Relaxed surfaces of Rb2LiFeF6 (Fm-3m)

Miller indices refer to the conventional cell with roughly a = 8.2 Å. A slab's termination, or an adsorbate's site, needn't be the most stable one. Unless it was free, the lattice is the bulk crystal's, which may come from another functional.

A (111) slab (36 F, 6 Fe, 6 Li and 12 Rb atoms), relaxed in r2SCAN+U:
60
Lattice="5.7996 0 0 0 10.0451 0 0 0 30.106" pbc="T T F"
Li 2.9 1.674 8.7
Rb 2.9 8.217 9.025
F 1.392 0.867 9.116
F 4.407 0.867 9.116
Rb 0 3.492 9.087
F 0 8.563 9.138
F 2.9 3.361 9.206
F 1.553 5.753 9.244
F 4.247 5.753 9.244
Fe 0 0.024 10.254
Fe 2.9 5.008 10.338
F 0 1.637 11.377
Rb 0 6.729 11.385
F 1.398 9.292 11.377
F 4.401 9.292 11.377
F 1.51 4.174 11.47
F 4.289 4.174 11.47
F 2.9 6.618 11.474
Rb 2.9 1.658 11.657
Li 0 3.426 12.618
Li 2.9 8.284 12.685
Rb 0 0.014 13.843
Rb 2.9 5.003 13.877
F 0 5.106 13.862
F 1.39 7.51 13.864
F 4.41 7.51 13.864
F 2.9 0.07 13.986
F 1.524 2.458 13.986
F 4.275 2.458 13.986
Fe 0 6.707 14.98
Fe 2.9 1.661 15.127
F 1.376 5.912 16.121
F 4.424 5.912 16.121
F 0 8.298 16.121
F 1.51 0.859 16.243
F 4.289 0.859 16.243
F 2.9 3.263 16.245
Rb 0 3.365 16.23
Rb 2.9 8.354 16.265
Li 0 0.085 17.425
Li 2.9 4.941 17.488
Rb 0 6.711 18.45
F 0 1.752 18.634
F 1.39 4.196 18.637
F 4.41 4.196 18.637
Rb 2.9 1.64 18.723
F 2.9 6.734 18.732
F 1.501 9.124 18.73
F 4.299 9.124 18.73
Fe 0 3.363 19.769
Fe 2.9 8.347 19.854
F 1.347 2.617 20.863
F 4.452 2.617 20.863
F 0 5.01 20.9
Rb 2.9 4.878 21.019
F 1.507 7.505 20.993
F 4.292 7.505 20.993
F 2.9 9.854 20.969
Rb 0 0.152 21.083
Li 0 6.696 21.408

A (311) slab (60 F, 10 Fe, 10 Li and 20 Rb atoms), relaxed in r2SCAN+U with the first 42 atoms held:
100
Lattice="10.0451 0 0 -3.3484 11.1053 0 0 0 29.4447" pbc="T T F"
Li 5.023 4.543 12.249
Li 3.348 10.096 12.249
F 2.55 0.769 12.783
F 0.875 6.321 12.783
F 7.572 0.838 12.896
Rb 1.674 3.534 12.868
F 6.773 3.487 12.896
F 5.898 6.391 12.896
F 5.099 9.04 12.896
Rb 0 9.086 12.868
Fe 8.371 2.524 13.486
Fe 6.697 8.077 13.486
Rb 5.023 1.514 14.104
F -0.076 1.56 14.076
F -0.875 4.21 14.076
F -1.751 7.113 14.076
Rb 3.348 7.067 14.104
F -2.55 9.763 14.076
F 4.147 4.279 14.189
F 2.473 9.832 14.189
Li 1.674 0.505 14.722
Li 0 6.057 14.722
F 7.572 2.283 15.256
Rb 6.697 5.048 15.341
F 5.898 7.836 15.256
Rb 5.023 10.601 15.341
F 2.55 2.352 15.369
F 1.751 5.002 15.369
F 0.875 7.905 15.369
F 0.076 10.554 15.369
Fe 3.348 4.038 15.959
Fe 1.674 9.591 15.959
F 5.821 0.172 16.549
F 4.946 3.075 16.549
F 4.147 5.724 16.549
F 3.272 8.627 16.549
Rb 0 3.029 16.577
Rb -1.674 8.581 16.577
F 0.799 0.241 16.662
F -0.875 5.794 16.662
Li 6.697 2.019 17.195
Li 5.023 7.572 17.195
F 7.183 0.504 7.998
F 4.583 9.076 8.016
Fe 5.201 10.643 8.801
Rb 1.833 9.633 8.963
Rb 3.443 4.074 9.199
F 2.379 6.747 9.247
F 9.376 1.239 9.27
F 4.196 1.298 9.309
F 6.833 9.697 9.262
Li 0.19 2.756 10.138
Li -1.66 8.901 10.131
Rb 6.668 2.145 10.286
Rb 4.969 7.44 10.307
F 0.765 4.787 10.397
F -0.07 7.542 10.394
F 1.818 2.02 10.468
F 5.773 4.786 10.468
F -0.695 10.408 10.46
F 4.296 10.37 10.453
Fe 1.552 6.542 10.942
Fe 3.41 1.011 11.011
F 2.397 8.24 11.512
F 5.01 0.048 11.604
Rb 8.263 5.522 11.552
F 3.154 5.587 11.57
Rb 0.054 0.014 11.74
F 4.158 2.691 11.658
F 9.16 2.769 11.695
F 7.482 8.307 11.695
F 2.56 3.794 17.75
Rb 1.62 6.549 17.705
F 0.888 9.36 17.75
F 7.561 3.872 17.786
F 6.709 6.514 17.841
Rb 3.456 1.04 17.893
F 8.565 0.975 17.874
F 5.974 9.427 17.932
Fe 8.31 5.551 18.433
Fe 0.122 0.02 18.503
F 0.908 1.775 19.046
F 5.946 1.776 18.976
F -0.144 4.541 18.976
F -0.978 7.26 18.984
F 4.075 7.298 18.991
F -1.604 10.126 19.051
Rb 3.402 10.228 19.138
Rb 5.051 4.417 19.159
Li 1.485 3.808 19.308
Li -0.015 8.767 19.314
F 7.523 5.264 20.136
Rb 8.277 2.488 20.245
F 2.343 5.325 20.174
F 1.539 7.972 20.183
F 5.991 10.921 20.198
Rb 6.539 8.035 20.482
Fe 3.17 7.025 20.643
F 4.537 6.058 21.446
F 3.789 8.592 21.429

A (221) slab (48 F, 8 Fe, 8 Li and 16 Rb atoms), relaxed in r2SCAN+U with the first 36 atoms held:
80
Lattice="5.7996 0 0 0 17.3987 0 0 0 28.2027" pbc="T T F"
F 1.384 1.472 11.988
F 4.416 1.472 11.988
Li 0 5.8 12.051
F 1.384 10.127 12.113
F 4.416 10.127 12.113
Fe 2.9 14.499 12.051
Rb 2.9 7.733 12.734
F 2.9 16.344 12.703
Rb 0 16.432 12.734
F 0 7.821 12.766
Li 2.9 0.967 13.418
Fe 0 9.666 13.418
F 1.516 14.038 13.355
F 4.283 14.038 13.355
F 1.516 5.294 13.48
F 4.283 5.294 13.48
Rb 0 2.9 14.101
F 2.9 2.988 14.133
F 0 11.511 14.07
Rb 2.9 11.599 14.101
F 1.384 9.205 14.722
F 4.416 9.205 14.722
F 1.384 0.461 14.847
F 4.416 0.461 14.847
Fe 2.9 4.833 14.785
Li 0 13.532 14.785
F 2.9 6.678 15.437
Rb 0 6.766 15.468
Rb 2.9 15.465 15.468
F 0 15.554 15.5
F 1.516 4.372 16.089
F 4.283 4.372 16.089
Fe 0 0 16.152
Li 2.9 8.699 16.152
F 1.516 13.027 16.214
F 4.283 13.027 16.214
F 1.509 7.296 8.149
F 4.291 7.296 8.149
Rb 0 5.038 8.573
Li 2.9 3.188 8.692
F 2.9 4.969 8.72
Fe 2.9 6.907 9.324
F 1.404 2.5 9.373
F 4.395 2.5 9.373
Rb 0 8.712 9.885
Rb 2.9 17.227 9.946
F 0 0.223 9.981
F 2.9 8.791 10.079
Fe 0 1.952 10.676
F 1.52 6.371 10.677
F 4.279 6.371 10.677
F 1.552 14.911 10.796
F 4.248 14.911 10.796
Li 2.9 10.531 11.135
F 0 3.816 11.332
Rb 0 12.739 11.294
F 2.9 12.509 11.415
Rb 2.9 3.931 11.466
Rb 0 10.568 16.737
F 0 1.99 16.787
Rb 2.9 1.759 16.909
F 2.9 10.683 16.871
Li 0 3.968 17.068
F 1.348 16.986 17.407
F 4.451 16.986 17.407
F 1.379 8.129 17.526
F 4.42 8.129 17.526
Fe 2.9 12.547 17.527
F 0 5.71 18.123
F 2.9 14.277 18.221
Rb 2.9 5.789 18.317
Rb 0 14.671 18.258
F 1.495 12 18.83
F 4.304 12 18.83
Fe 0 7.593 18.879
F 0 9.531 19.482
Li 0 11.312 19.512
Rb 2.9 9.463 19.632
F 1.391 7.205 20.054
F 4.409 7.205 20.054

A (100) slab (24 F, 4 Fe, 4 Li and 8 Rb atoms), relaxed in r2SCAN+U:
40
Lattice="5.7996 0 0 0 5.7996 0 0 0 32.3036" pbc="T T F"
Rb 0 2.9 8.034
F 2.9 2.9 8.032
Fe 2.9 2.9 9.929
F 1.469 1.529 9.975
F 4.331 1.529 9.975
F 1.469 4.271 9.975
F 4.331 4.271 9.975
Li 0 0 10.28
F 2.9 2.9 11.912
Rb 2.9 0 11.974
Rb 0 2.9 12.054
F 0 0 12.156
Li 2.9 2.9 14.048
Fe 0 0 14.121
F 1.384 1.381 14.096
F 4.416 1.381 14.096
F 1.384 4.419 14.096
F 4.416 4.419 14.096
F 0 0 16.065
Rb 2.9 0 16.147
Rb 0 2.9 16.156
F 2.9 2.9 16.239
F 1.516 1.519 18.207
F 4.283 1.519 18.207
Fe 2.9 2.9 18.183
F 1.516 4.28 18.207
F 4.283 4.28 18.207
Li 0 0 18.255
F 2.9 2.9 20.148
Rb 2.9 0 20.249
Rb 0 2.9 20.329
F 0 0 20.392
Li 2.9 2.9 22.024
F 1.431 1.371 22.328
F 4.369 1.371 22.328
F 1.431 4.428 22.328
F 4.369 4.428 22.328
Fe 0 0 22.374
F 0 0 24.272
Rb 2.9 0 24.269

A (110) slab (24 F, 4 Fe, 4 Li and 8 Rb atoms), relaxed in r2SCAN+U with the first 16 atoms held:
40
Lattice="5.7996 0 0 0 8.2018 0 0 0 27.3667" pbc="T T F"
Fe 2.9 0 12.233
F 2.9 1.957 12.233
Rb 0 2.05 12.233
Li 2.9 4.101 12.233
Rb 0 6.151 12.233
F 2.9 6.245 12.233
F 1.516 0 13.617
F 4.283 0 13.617
F 1.384 4.101 13.75
F 4.416 4.101 13.75
Li 0 0 15.133
F 0 2.144 15.133
Rb 2.9 2.05 15.133
Fe 0 4.101 15.133
F 0 6.058 15.133
Rb 2.9 6.151 15.133
F 1.388 4.101 8.083
F 4.412 4.101 8.083
Rb 2.9 2.155 9.207
Rb 2.9 6.047 9.207
Fe 0 4.101 9.321
F 0 2.041 9.407
F 0 6.161 9.407
Li 0 0 9.79
F 1.548 0 10.809
F 4.252 0 10.809
F 1.381 4.101 10.771
F 4.419 4.101 10.771
F 1.519 0 16.596
F 4.281 0 16.596
F 1.352 4.101 16.558
F 4.448 4.101 16.558
Li 2.9 4.101 17.576
Fe 2.9 0 18.046
F 2.9 2.06 17.96
F 2.9 6.142 17.96
Rb 0 1.946 18.161
Rb 0 6.255 18.161
F 1.512 0 19.284
F 4.287 0 19.284
